Relaxed point defects in Al3InS4 (P63/mmc)

Each is one defect in a periodic cell, named by the atoms that it adds and removes. Nearby atoms may have rearranged, and its site needn't be the most stable one. Unless it was free, the lattice is the bulk crystal's, which may come from another functional.

One S vacancy (Al36In12S47, charge +2), relaxed in r2SCAN+rVV10:
95
Lattice="10.9339 6.3127 0 0 12.6253 0 0 0 16.0668" pbc="T T T"
S 3.648 4.353 1.533
S 1.95 7.296 1.523
S 5.412 7.337 1.538
S 9.236 7.288 1.528
S 7.277 10.666 1.528
S 1.699 13.601 1.529
S 5.519 13.647 1.541
S 8.98 13.615 1.53
S 10.929 16.897 1.537
S 7.286 4.211 1.747
S 3.641 10.522 1.748
In 3.598 2.13 2.678
Al 5.455 5.314 2.656
In 0.003 8.367 2.669
Al 3.679 8.382 2.651
In 7.334 8.442 2.673
Al 1.77 11.557 2.654
Al 5.473 11.625 2.655
Al 7.247 14.699 2.656
Al 9.156 17.871 2.654
Al 0 1.468 2.934
Al 2.366 5.58 2.932
Al 8.559 11.891 2.928
Al 5.41 5.297 5.314
Al 3.645 8.347 5.312
Al 1.759 11.603 5.312
Al 5.518 11.608 5.314
Al 7.284 14.667 5.314
Al 9.167 17.913 5.314
In 3.64 2.106 5.389
In 0.004 8.406 5.384
In 7.3 8.418 5.386
Al 1.907 5.31 5.493
Al 10.932 8.315 5.494
Al 9.019 11.624 5.489
S 7.286 4.21 6.186
S 3.641 10.517 6.179
S 10.93 10.522 6.22
S 5.358 7.305 6.438
S 5.578 13.612 6.442
S 10.931 16.956 6.439
S 3.683 4.317 6.512
S 1.938 7.343 6.515
S 9.187 7.269 6.513
S 7.245 10.629 6.51
S 1.747 13.587 6.512
S 8.997 13.66 6.508
S 0.003 1.977 9.596
S 1.932 5.32 9.596
S 5.356 5.326 9.598
S 3.651 8.291 9.601
S 1.71 11.635 9.599
S 5.573 11.634 9.601
S 8.996 11.638 9.592
S 7.291 14.604 9.601
S 9.221 17.94 9.602
S 0.003 8.413 9.79
S 7.293 8.415 9.79
S 3.649 14.727 9.79
Al 3.648 4.25 10.727
In 7.284 4.209 10.689
Al 1.865 7.343 10.728
Al 5.434 7.342 10.731
Al 9.151 7.337 10.728
In 3.64 10.521 10.689
In 10.929 10.523 10.677
Al 0.003 10.56 10.731
Al 7.288 10.563 10.727
Al 1.788 13.653 10.727
Al 5.509 13.653 10.732
Al 9.075 13.656 10.727
Al 1.783 1.033 13.349
In 7.283 4.209 13.389
Al 3.639 4.251 13.35
Al 1.861 7.337 13.351
Al 5.428 7.346 13.353
Al 9.153 7.342 13.351
In 3.638 10.522 13.387
In 10.929 10.521 13.371
Al 7.287 10.562 13.351
Al 5.506 13.653 13.355
Al 9.074 13.657 13.351
Al 10.929 16.875 13.354
S 3.643 2.104 14.293
S 0.001 8.413 14.294
S 7.292 8.416 14.294
S 0.001 1.987 14.48
S 1.921 5.315 14.481
S 5.351 5.325 14.48
S 9.216 5.322 14.483
S 3.642 8.292 14.482
S 1.707 11.639 14.48
S 5.572 11.631 14.482
S 9.003 11.634 14.477
S 7.291 14.605 14.483

One S vacancy (Al36In12S47, charge -2), loosely relaxed in r2SCAN+rVV10:
95
Lattice="10.9339 6.3127 0 0 12.6253 0 0 0 16.0668" pbc="T T T"
S 1.863 1.106 1.607
S 1.971 7.115 1.598
S 5.333 7.118 1.596
S 9.262 7.272 1.589
S 0.105 10.647 1.574
S 7.202 10.636 1.567
S 8.994 13.591 1.589
S 5.454 13.687 1.607
S 10.783 10.487 1.734
S 7.445 16.797 1.723
S 3.647 10.434 1.791
In 3.635 3.178 2.443
In 0.059 8.353 2.612
In 7.261 8.352 2.602
Al 0.091 2.051 2.676
Al 3.648 8.248 2.725
Al 8.999 11.565 2.703
Al 1.866 11.691 2.665
Al 5.442 11.672 2.661
Al 7.211 14.661 2.665
Al 9.236 17.873 2.694
Al 1.682 5.111 2.805
Al 5.583 5.083 2.764
In 3.645 2.182 5.024
Al 0.039 2.054 5.299
In 0.029 8.39 5.314
In 7.279 8.403 5.309
Al 1.802 11.64 5.288
Al 5.49 11.632 5.284
Al 9.073 11.577 5.315
Al 7.256 14.676 5.286
Al 9.154 17.885 5.308
Al 1.789 5.317 5.383
Al 5.465 5.304 5.357
Al 3.648 8.345 5.358
S 3.645 10.517 6.232
S 10.892 10.487 6.323
S 7.317 16.807 6.293
S 1.781 1.028 6.398
S 3.635 4.369 6.417
S 9.227 7.294 6.412
S 0.027 10.643 6.414
S 7.259 10.642 6.421
S 5.513 13.649 6.388
S 9.004 13.615 6.417
S 1.928 7.34 6.536
S 5.382 7.331 6.511
S 1.923 5.315 9.618
S 5.351 5.321 9.618
S 3.643 8.285 9.637
S 10.931 8.281 9.624
S 1.704 11.633 9.624
S 5.571 11.627 9.616
S 8.988 11.632 9.629
S 7.285 14.594 9.621
S 9.219 17.939 9.621
S 7.288 8.407 9.833
S 3.642 14.717 9.826
S 10.931 14.721 9.834
Al 3.639 4.246 10.737
In 3.638 10.521 10.713
In 10.924 10.514 10.706
In 7.281 16.827 10.706
Al 1.862 7.329 10.757
Al 5.425 7.331 10.757
Al 9.154 7.328 10.755
Al 7.275 10.561 10.755
Al 1.778 13.647 10.755
Al 5.506 13.643 10.754
Al 9.063 13.65 10.754
Al 10.929 16.874 10.756
Al 3.644 4.245 13.354
Al 1.868 7.326 13.381
Al 5.425 7.327 13.381
Al 9.159 7.331 13.377
In 3.641 10.523 13.422
In 10.928 10.511 13.415
Al 0.005 10.562 13.378
Al 7.279 10.563 13.378
Al 1.78 13.649 13.381
Al 5.512 13.648 13.381
Al 9.067 13.652 13.376
In 7.288 16.824 13.416
S 3.646 2.105 14.294
S 0.004 8.406 14.301
S 7.289 8.406 14.3
S 0.001 1.973 14.506
S 1.936 5.302 14.502
S 5.345 5.306 14.502
S 3.647 8.285 14.502
S 1.709 11.636 14.508
S 5.573 11.632 14.511
S 8.997 11.633 14.495
S 7.293 14.599 14.508
S 9.22 17.939 14.504

One S vacancy (Al36In12S47, charge +1, atomic moments summing to 0.5 μB), relaxed in r2SCAN+rVV10:
95
Lattice="10.9339 6.3127 0 0 12.6253 0 0 0 16.0668" pbc="T T T"
S 9.231 7.285 1.538
S 8.991 13.605 1.537
S 1.972 7.164 1.599
S 5.318 7.153 1.595
S 7.238 10.644 1.561
S 0.039 10.664 1.559
S 1.811 1.098 1.698
S 3.642 10.469 1.748
S 5.487 13.711 1.681
S 10.921 10.51 1.79
S 7.294 16.819 1.785
In 3.656 2.72 2.453
In 0.011 8.396 2.607
In 7.276 8.384 2.616
Al 3.649 8.321 2.716
Al 10.914 8.353 2.707
Al 1.835 11.613 2.696
Al 5.452 11.612 2.692
Al 9.025 11.602 2.689
Al 7.304 14.664 2.71
Al 9.186 17.911 2.696
Al 1.768 5.239 2.826
Al 5.529 5.24 2.839
In 3.658 14.725 5.239
Al 10.901 8.344 5.318
In 0 8.395 5.324
Al 3.651 8.356 5.336
In 7.297 8.388 5.333
Al 1.794 11.557 5.309
Al 5.499 11.558 5.306
Al 9.051 11.59 5.316
Al 7.326 14.658 5.323
Al 9.166 17.896 5.323
Al 1.873 5.246 5.455
Al 5.428 5.255 5.464
S 3.648 10.496 6.267
S 10.911 10.496 6.253
S 7.314 16.806 6.274
S 0.01 10.619 6.436
S 7.281 10.618 6.434
S 1.741 13.613 6.366
S 5.562 13.604 6.378
S 3.648 4.27 6.51
S 1.93 7.297 6.461
S 5.366 7.305 6.479
S 9.214 7.277 6.465
S 9.024 13.594 6.461
S 0.004 1.972 9.607
S 1.926 5.318 9.609
S 5.35 5.322 9.611
S 3.646 8.288 9.618
S 1.709 11.637 9.61
S 5.573 11.629 9.609
S 8.995 11.634 9.612
S 7.286 14.597 9.608
S 9.22 17.939 9.616
S 0.003 8.409 9.807
S 7.289 8.41 9.81
S 3.646 14.722 9.809
Al 3.639 4.246 10.731
Al 1.862 7.337 10.744
Al 5.428 7.34 10.745
Al 9.153 7.335 10.739
In 3.639 10.521 10.704
In 10.926 10.515 10.697
Al 0.002 10.557 10.741
Al 7.286 10.561 10.742
Al 5.509 13.644 10.74
Al 1.783 13.651 10.74
Al 9.072 13.652 10.74
In 7.284 16.827 10.697
Al 3.644 4.245 13.351
Al 1.865 7.329 13.37
Al 5.428 7.333 13.37
Al 9.156 7.336 13.365
In 3.642 10.52 13.407
In 10.929 10.512 13.403
Al 0.004 10.559 13.366
Al 7.285 10.561 13.366
Al 5.513 13.648 13.367
Al 9.076 13.65 13.365
Al 1.784 13.651 13.367
In 7.285 16.824 13.401
S 0.006 8.409 14.302
S 7.291 8.408 14.299
S 3.648 14.729 14.296
S 0.005 1.973 14.498
S 1.937 5.302 14.496
S 5.347 5.309 14.495
S 3.646 8.285 14.496
S 1.711 11.638 14.498
S 5.574 11.633 14.498
S 8.999 11.631 14.491
S 7.293 14.598 14.496
S 9.218 17.938 14.486

One S vacancy (Al36In12S47, charge -1, atomic moments summing to 0.4 μB), relaxed in r2SCAN+rVV10:
95
Lattice="10.9339 6.3127 0 0 12.6253 0 0 0 16.0668" pbc="T T T"
S 1.836 1.118 1.624
S 1.97 7.14 1.6
S 5.32 7.136 1.601
S 9.24 7.283 1.577
S 0.08 10.663 1.589
S 7.211 10.651 1.582
S 8.994 13.599 1.576
S 5.464 13.715 1.628
S 3.642 10.462 1.778
S 10.839 10.502 1.763
S 7.38 16.811 1.756
In 3.652 2.989 2.426
In 0.043 8.375 2.614
In 7.254 8.37 2.613
Al 0.044 2.046 2.691
Al 3.643 8.287 2.721
Al 9.015 11.581 2.704
Al 1.859 11.69 2.685
Al 5.437 11.672 2.683
Al 7.248 14.665 2.687
Al 9.204 17.893 2.702
Al 1.758 5.142 2.792
Al 5.516 5.125 2.778
In 3.644 2.139 5.078
Al 0.022 2.044 5.313
In 0.015 8.397 5.325
Al 3.645 8.351 5.345
In 7.282 8.397 5.323
Al 1.803 11.63 5.304
Al 5.484 11.623 5.301
Al 9.063 11.58 5.321
Al 7.269 14.668 5.309
Al 9.153 17.89 5.318
Al 1.845 5.267 5.397
Al 5.432 5.264 5.388
S 3.642 10.51 6.246
S 10.904 10.497 6.293
S 7.311 16.809 6.286
S 1.767 1.021 6.41
S 9.221 7.29 6.431
S 0.022 10.638 6.418
S 7.26 10.634 6.422
S 5.524 13.641 6.404
S 9.007 13.608 6.432
S 3.641 4.313 6.469
S 1.926 7.309 6.49
S 5.369 7.309 6.483
S 0.002 1.972 9.621
S 1.926 5.318 9.618
S 5.354 5.324 9.617
S 3.647 8.286 9.632
S 1.707 11.635 9.618
S 5.573 11.628 9.617
S 8.993 11.634 9.623
S 7.289 14.598 9.619
S 9.221 17.94 9.62
S 0.003 8.41 9.825
S 7.291 8.41 9.825
S 3.646 14.722 9.819
Al 3.642 4.248 10.736
In 7.284 4.204 10.704
Al 9.156 7.333 10.75
In 3.638 10.522 10.709
In 10.928 10.517 10.705
Al 1.784 13.65 10.749
Al 5.508 13.646 10.748
Al 9.069 13.652 10.75
Al 1.865 7.332 10.754
Al 5.429 7.335 10.755
Al 0 10.563 10.75
Al 7.283 10.563 10.75
Al 3.645 4.247 13.357
Al 1.869 7.327 13.38
Al 5.428 7.331 13.38
Al 9.158 7.334 13.373
In 3.643 10.52 13.417
In 10.931 10.513 13.415
Al 0.005 10.563 13.374
Al 7.286 10.562 13.374
Al 5.514 13.648 13.375
Al 1.783 13.653 13.375
Al 9.073 13.651 13.373
In 7.288 16.825 13.413
S 0.007 8.409 14.304
S 7.292 8.409 14.304
S 3.65 14.73 14.297
S 0.002 1.972 14.504
S 1.938 5.304 14.506
S 5.349 5.309 14.504
S 3.649 8.286 14.505
S 1.712 11.638 14.502
S 5.576 11.631 14.504
S 8.999 11.634 14.498
S 7.294 14.598 14.503
S 9.221 17.939 14.498

One S vacancy (Al84In28S111), relaxed in r2SCAN+rVV10:
223
Lattice="7.2892 0 -16.0668 3.6446 18.938 0 18.2231 6.3127 0" pbc="T T T"
S 9.095 1.126 -14.455
S 18.221 4.321 -14.489
S 9.27 7.158 -14.466
S 12.598 7.158 -14.469
S 16.513 7.291 -14.5
S 19.937 7.294 -14.493
S 23.807 7.313 -14.502
S 14.566 10.6 -14.493
S 21.868 10.648 -14.489
S 12.861 13.595 -14.493
S 16.278 13.6 -14.495
S 20.142 13.625 -14.489
S 23.577 13.612 -14.498
S 25.529 16.92 -14.489
S 10.973 17.023 -14.49
S 18.183 17.017 -14.485
S 19.926 19.932 -14.499
S 23.812 19.908 -14.489
S 27.248 19.915 -14.487
S 16.416 20.061 -14.452
S 7.31 4.208 -14.279
S 14.558 4.204 -14.279
S 10.935 10.464 -14.295
S 18.223 10.513 -14.306
S 21.86 16.832 -14.302
S 14.576 16.854 -14.314
S 25.523 23.139 -14.298
In 10.935 2.749 -13.622
Al 7.308 2.049 -13.36
Al 16.442 5.28 -13.362
Al 20.01 5.274 -13.367
In 14.552 8.354 -13.423
Al 18.225 8.366 -13.367
In 21.873 8.41 -13.406
Al 9.083 11.575 -13.366
Al 12.792 11.571 -13.368
Al 16.354 11.576 -13.372
Al 20.078 11.601 -13.367
Al 23.649 11.6 -13.363
Al 14.571 14.697 -13.378
Al 21.863 14.686 -13.366
In 25.541 14.672 -13.42
In 10.952 14.773 -13.425
In 18.198 14.764 -13.426
Al 19.994 17.919 -13.367
Al 23.735 17.885 -13.368
Al 12.772 18.007 -13.372
Al 16.384 18.004 -13.371
Al 18.204 20.984 -13.359
In 21.867 21.021 -13.405
Al 25.526 20.986 -13.366
Al 27.385 24.236 -13.37
Al 9.163 5.188 -13.272
Al 12.704 5.187 -13.273
Al 10.935 8.313 -13.347
In 10.935 2.09 -10.924
Al 16.358 11.582 -10.751
Al 14.576 14.687 -10.757
Al 12.736 17.935 -10.755
Al 16.421 17.934 -10.753
Al 7.3 2.033 -10.741
Al 16.444 5.273 -10.743
Al 20.011 5.273 -10.745
Al 10.935 8.348 -10.731
In 7.297 8.396 -10.713
In 14.573 8.394 -10.714
Al 18.227 8.366 -10.745
In 21.878 8.403 -10.702
Al 9.08 11.59 -10.746
Al 12.792 11.588 -10.749
Al 20.083 11.593 -10.746
Al 23.65 11.589 -10.743
In 10.94 14.736 -10.723
In 18.217 14.733 -10.723
Al 21.866 14.681 -10.744
Al 9.158 17.908 -10.747
Al 20 17.906 -10.744
Al 23.73 17.893 -10.746
Al 18.215 20.969 -10.739
In 21.861 21.023 -10.703
Al 25.514 20.989 -10.747
Al 9.193 5.226 -10.642
Al 12.675 5.225 -10.644
S 7.282 4.193 -9.81
S 14.586 4.192 -9.811
S 10.936 10.5 -9.814
S 18.222 10.515 -9.813
S 14.578 16.827 -9.817
S 21.865 16.827 -9.81
S 25.519 23.138 -9.813
S 5.579 0.979 -9.604
S 9.221 7.285 -9.607
S 12.648 7.284 -9.608
S 16.51 7.295 -9.623
S 19.938 7.293 -9.618
S 7.297 10.629 -9.629
S 14.573 10.627 -9.629
S 21.866 10.641 -9.621
S 9.012 13.611 -9.626
S 12.865 13.608 -9.631
S 16.288 13.604 -9.636
S 20.147 13.615 -9.625
S 23.583 13.609 -9.621
S 10.95 16.965 -9.635
S 18.207 16.962 -9.635
S 12.688 19.948 -9.642
S 16.469 19.948 -9.641
S 19.935 19.914 -9.602
S 23.803 19.913 -9.621
S 21.872 23.26 -9.62
S 10.934 4.252 -9.543
S 7.29 1.975 -6.459
S 5.359 5.323 -6.458
S 16.513 5.323 -6.452
S 18.224 8.291 -6.454
S 5.577 11.635 -6.456
S 9.002 11.635 -6.455
S 12.868 11.637 -6.457
S 16.293 11.637 -6.455
S 20.155 11.637 -6.459
S 7.29 14.603 -6.456
S 14.581 14.603 -6.458
S 9.221 17.948 -6.457
S 12.647 17.947 -6.461
S 16.512 17.948 -6.461
S 19.936 17.946 -6.457
S 18.222 20.912 -6.459
S 23.583 24.262 -6.454
S 9.22 5.323 -6.444
S 12.648 5.323 -6.445
S 10.933 8.289 -6.448
S 21.868 14.6 -6.449
S 3.645 2.102 -6.262
S 7.288 8.414 -6.252
S 14.579 8.417 -6.256
S 10.935 14.729 -6.26
S 18.225 14.727 -6.256
S 14.579 21.039 -6.253
S 21.868 21.041 -6.259
In 7.286 4.203 -5.367
In 10.936 10.523 -5.366
In 18.224 10.523 -5.367
In 7.291 16.833 -5.365
In 14.579 16.836 -5.371
In 21.867 16.834 -5.367
In 18.226 23.14 -5.367
Al 10.934 4.248 -5.322
Al 3.644 4.252 -5.337
Al 5.426 7.337 -5.322
Al 9.151 7.341 -5.319
Al 12.718 7.342 -5.321
Al 16.442 7.341 -5.326
Al 20.007 7.341 -5.327
Al 7.288 10.567 -5.326
Al 14.58 10.568 -5.327
Al 20.085 13.65 -5.324
Al 5.508 13.654 -5.329
Al 9.072 13.655 -5.328
Al 12.799 13.656 -5.329
Al 16.36 13.656 -5.327
Al 10.935 16.881 -5.329
Al 18.222 16.88 -5.329
Al 9.153 19.965 -5.329
Al 12.717 19.963 -5.33
Al 16.441 19.963 -5.329
Al 20.005 19.965 -5.33
Al 21.871 23.191 -5.326
Al 1.782 1.031 -2.703
In 7.287 4.203 -2.666
Al 3.645 4.251 -2.715
Al 10.934 4.252 -2.702
Al 5.426 7.333 -2.696
Al 9.15 7.341 -2.7
Al 12.716 7.342 -2.701
Al 16.44 7.341 -2.705
In 3.645 10.518 -2.666
In 10.935 10.521 -2.666
In 18.225 10.519 -2.665
Al 7.289 10.564 -2.704
Al 14.579 10.566 -2.705
Al 20.088 13.646 -2.698
Al 5.508 13.653 -2.707
Al 9.072 13.652 -2.706
Al 12.797 13.654 -2.706
Al 16.362 13.653 -2.704
In 7.29 16.837 -2.665
In 14.579 16.833 -2.669
Al 10.934 16.881 -2.706
Al 18.224 16.878 -2.706
Al 9.155 19.968 -2.705
Al 12.716 19.964 -2.708
Al 16.443 19.964 -2.706
Al 20.006 19.967 -2.707
In 18.224 23.143 -2.667
Al 21.87 23.194 -2.704
S 3.646 2.109 -1.773
S 7.285 8.413 -1.767
S 14.579 8.417 -1.772
S 3.646 14.73 -1.777
S 10.934 14.729 -1.776
S 18.227 14.725 -1.771
S 14.58 21.038 -1.775
S 1.939 5.311 -1.568
S 5.35 5.311 -1.568
S 9.218 5.321 -1.576
S 12.649 5.322 -1.578
S 3.645 8.287 -1.571
S 10.933 8.291 -1.574
S 18.222 8.291 -1.577
S 5.576 11.635 -1.578
S 9.002 11.634 -1.577
S 12.866 11.636 -1.578
S 16.294 11.634 -1.577
S 7.289 14.603 -1.581
S 14.58 14.603 -1.578
S 12.649 17.947 -1.579
S 16.512 17.945 -1.577
S 19.938 17.948 -1.579
S 5.359 17.952 -1.576
S 9.222 17.952 -1.577
S 10.936 20.914 -1.576
S 18.224 20.914 -1.577
S 20.154 24.261 -1.579

One S vacancy (Al36In12S47, charge +1, atomic moments summing to 0.5 μB), relaxed in HSE06:
95
Lattice="10.9339 6.3127 0 0 12.6253 0 0 0 16.0668" pbc="T T T"
S 1.972 7.169 1.605
S 5.318 7.16 1.602
S 9.228 7.283 1.561
S 7.241 10.639 1.584
S 0.04 10.657 1.584
S 8.994 13.604 1.559
S 1.812 1.092 1.714
S 5.486 13.704 1.706
S 3.642 10.463 1.769
S 10.921 10.509 1.804
S 7.294 16.821 1.802
In 3.655 2.689 2.444
In 0.013 8.393 2.616
In 7.274 8.381 2.622
Al 3.648 8.315 2.725
Al 10.915 8.35 2.715
Al 1.835 11.608 2.705
Al 5.453 11.602 2.702
Al 9.025 11.602 2.701
Al 7.306 14.663 2.716
Al 9.189 17.91 2.708
Al 1.728 5.272 2.851
Al 5.564 5.273 2.862
Al 10.892 8.346 5.299
Al 3.653 8.353 5.325
In 7.3 8.39 5.333
Al 5.502 11.546 5.288
Al 1.786 11.55 5.29
Al 9.05 11.597 5.306
In 3.656 14.732 5.273
Al 7.333 14.661 5.302
In 10.932 14.709 5.325
Al 9.171 17.905 5.312
Al 1.865 5.255 5.447
Al 5.433 5.259 5.456
S 3.644 10.496 6.238
S 10.908 10.497 6.23
S 7.319 16.807 6.246
S 1.736 13.612 6.332
S 5.565 13.601 6.34
S 1.93 7.302 6.443
S 0.007 10.62 6.418
S 7.285 10.62 6.414
S 9.02 13.599 6.444
S 3.645 4.277 6.482
S 5.369 7.305 6.457
S 9.214 7.281 6.451
S 0.005 1.972 9.621
S 1.931 5.311 9.622
S 5.352 5.322 9.62
S 3.643 8.285 9.636
S 1.708 11.638 9.622
S 5.573 11.634 9.623
S 8.994 11.631 9.627
S 7.291 14.596 9.621
S 9.218 17.939 9.628
S 0.004 8.411 9.83
S 7.29 8.408 9.832
S 3.645 14.721 9.824
Al 3.645 4.246 10.742
Al 9.159 7.333 10.75
In 3.639 10.522 10.704
In 10.928 10.515 10.701
Al 9.072 13.648 10.749
In 7.282 16.826 10.699
Al 1.863 7.328 10.754
Al 5.426 7.336 10.754
Al 0.001 10.564 10.751
Al 7.282 10.563 10.75
Al 1.782 13.65 10.752
Al 5.512 13.648 10.75
Al 3.642 4.248 13.345
Al 1.869 7.329 13.363
Al 5.425 7.331 13.362
Al 9.157 7.331 13.356
In 3.642 10.519 13.407
In 10.933 10.513 13.399
Al 0.005 10.562 13.357
Al 7.284 10.562 13.357
Al 5.514 13.644 13.36
Al 9.071 13.649 13.356
Al 1.781 13.65 13.359
In 7.283 16.826 13.399
S 0.004 8.407 14.283
S 7.29 8.407 14.281
S 3.648 14.729 14.284
S 0.002 1.973 14.484
S 1.936 5.306 14.488
S 5.345 5.309 14.487
S 3.648 8.285 14.487
S 1.711 11.637 14.486
S 5.575 11.63 14.487
S 9 11.631 14.476
S 7.291 14.598 14.484
S 9.218 17.936 14.476

One S vacancy (Al36In12S47), relaxed in HSE06:
95
Lattice="10.9339 6.3127 0 0 12.6253 0 0 0 16.0668" pbc="T T T"
S 1.799 1.114 1.619
S 1.974 7.178 1.611
S 5.312 7.168 1.604
S 9.229 7.295 1.575
S 0.044 10.676 1.603
S 7.24 10.657 1.602
S 8.992 13.615 1.574
S 5.495 13.724 1.622
S 0.011 4.208 1.807
S 7.271 4.207 1.81
S 3.642 10.494 1.78
In 3.651 2.715 2.467
In 0.02 8.399 2.622
In 7.263 8.385 2.625
Al 0.017 2.045 2.709
Al 3.647 8.334 2.719
Al 9.047 11.603 2.704
Al 1.842 11.681 2.701
Al 5.449 11.67 2.699
Al 7.269 14.669 2.711
Al 9.168 17.912 2.709
Al 1.866 5.205 2.796
Al 5.415 5.202 2.802
In 3.655 14.723 5.163
Al 0.013 2.029 5.308
In 0.007 8.396 5.327
Al 3.645 8.356 5.317
In 7.293 8.389 5.33
Al 1.797 11.611 5.3
Al 5.493 11.608 5.299
Al 9.063 11.591 5.305
Al 7.281 14.652 5.312
Al 9.155 17.902 5.308
Al 1.909 5.223 5.412
Al 5.386 5.229 5.415
S 3.645 10.504 6.228
S 10.925 10.503 6.228
S 7.299 16.812 6.237
S 1.933 7.283 6.43
S 5.359 7.291 6.436
S 9.223 7.288 6.43
S 0.011 10.63 6.4
S 7.277 10.626 6.398
S 1.753 13.625 6.402
S 5.547 13.618 6.408
S 9.014 13.604 6.428
S 3.647 4.262 6.524
S 0.001 1.977 9.634
S 1.927 5.322 9.63
S 5.354 5.328 9.633
S 3.645 8.289 9.64
S 1.707 11.638 9.631
S 5.573 11.631 9.631
S 8.994 11.636 9.634
S 7.291 14.601 9.632
S 9.222 17.944 9.63
S 0.003 8.414 9.841
S 7.29 8.413 9.842
S 3.646 14.724 9.839
In 7.286 4.209 10.702
Al 3.641 4.253 10.745
In 3.638 10.524 10.708
In 10.929 10.522 10.705
Al 1.866 7.334 10.76
Al 5.425 7.34 10.76
Al 9.157 7.334 10.755
Al -0.001 10.569 10.756
Al 7.284 10.567 10.757
Al 5.511 13.647 10.754
Al 1.78 13.652 10.756
Al 9.069 13.652 10.755
Al 3.646 4.252 13.347
Al 1.78 1.028 13.361
In 7.283 4.204 13.407
Al 1.871 7.33 13.366
Al 5.424 7.334 13.366
Al 9.158 7.335 13.36
In 3.642 10.523 13.409
In 10.932 10.516 13.41
Al 0.003 10.568 13.361
Al 7.285 10.567 13.361
Al 5.516 13.65 13.361
Al 9.071 13.65 13.36
S 3.648 2.106 14.277
S 0.005 8.412 14.279
S 7.29 8.411 14.281
S 0.001 1.975 14.485
S 1.939 5.308 14.489
S 5.347 5.315 14.489
S 3.647 8.29 14.486
S 1.71 11.64 14.485
S 5.576 11.634 14.486
S 8.999 11.634 14.481
S 7.294 14.601 14.483
S 9.218 17.941 14.48

One S vacancy (Al36In12S47, charge -1, atomic moments summing to 0.3 μB), loosely relaxed in HSE06:
95
Lattice="10.9339 6.3127 0 0 12.6253 0 0 0 16.0668" pbc="T T T"
S 1.838 1.122 1.635
S 1.971 7.141 1.618
S 5.322 7.135 1.619
S 9.241 7.281 1.602
S 7.205 10.647 1.605
S 0.085 10.657 1.61
S 8.992 13.601 1.603
S 5.459 13.72 1.639
S 3.641 10.466 1.805
S 10.833 10.501 1.781
S 7.387 16.81 1.773
In 3.651 2.975 2.464
In 0.044 8.372 2.625
In 7.253 8.367 2.622
Al 0.051 2.045 2.698
Al 3.645 8.286 2.729
Al 9.007 11.58 2.714
Al 1.857 11.7 2.692
Al 5.436 11.683 2.691
Al 7.239 14.664 2.695
Al 9.211 17.889 2.713
Al 1.76 5.135 2.792
Al 5.517 5.121 2.781
In 3.646 2.145 5.09
Al 0.026 2.039 5.297
In 0.014 8.397 5.322
Al 3.646 8.352 5.332
In 7.283 8.399 5.321
Al 1.796 11.629 5.288
Al 5.49 11.619 5.287
Al 9.065 11.593 5.311
Al 7.264 14.665 5.294
Al 9.153 17.901 5.309
Al 1.852 5.268 5.382
Al 5.423 5.263 5.375
S 3.641 10.514 6.219
S 10.906 10.495 6.259
S 7.309 16.81 6.255
S 9.223 7.299 6.416
S 0.017 10.64 6.397
S 7.269 10.638 6.402
S 1.771 13.643 6.389
S 5.521 13.635 6.383
S 9.004 13.619 6.417
S 3.638 4.316 6.462
S 1.927 7.31 6.467
S 5.369 7.308 6.458
S 0.001 1.973 9.636
S 1.928 5.316 9.635
S 5.354 5.324 9.634
S 3.645 8.284 9.649
S 1.708 11.637 9.636
S 5.575 11.63 9.637
S 8.996 11.633 9.639
S 7.293 14.597 9.635
S 9.221 17.941 9.639
S 0.004 8.411 9.85
S 7.29 8.409 9.849
S 3.646 14.721 9.842
Al 3.644 4.25 10.747
In 3.639 10.521 10.714
In 10.929 10.516 10.712
In 7.283 16.829 10.71
Al 1.867 7.327 10.765
Al 5.426 7.333 10.766
Al 9.159 7.332 10.76
Al 0.001 10.567 10.761
Al 7.285 10.565 10.761
Al 5.514 13.647 10.759
Al 9.069 13.648 10.76
Al 1.78 13.652 10.76
Al 3.645 4.249 13.349
Al 1.872 7.326 13.37
Al 5.425 7.33 13.37
Al 9.161 7.329 13.363
In 3.643 10.519 13.414
In 10.932 10.514 13.41
Al 0.005 10.566 13.364
Al 7.282 10.565 13.364
Al 1.781 13.647 13.365
Al 5.515 13.645 13.366
Al 9.07 13.647 13.363
In 7.287 16.826 13.41
S 0.005 8.409 14.278
S 7.293 8.408 14.279
S 3.648 14.728 14.276
S 0.003 1.972 14.485
S 1.939 5.305 14.49
S 5.348 5.31 14.489
S 3.648 8.285 14.489
S 1.711 11.634 14.49
S 5.574 11.631 14.491
S 8.997 11.631 14.48
S 7.294 14.597 14.486
S 9.222 17.938 14.484
